Relaxed crystal structures

MnFeSi2 (P21), relaxed in OFR2:
{"group": "P2_1", "cell": {"a": 4.436, "b": 4.44, "c": 4.442, "beta": 90.22}, "sites": [["Mn", "2a", 0.1344, 0, 0.1114], ["Fe", "2a", 0.3608, 0.7259, 0.6139], ["Si", "2a", 0.1615, 0.2072, 0.5931], ["Si", "2a", 0.3479, 0.5199, 0.0951]]}
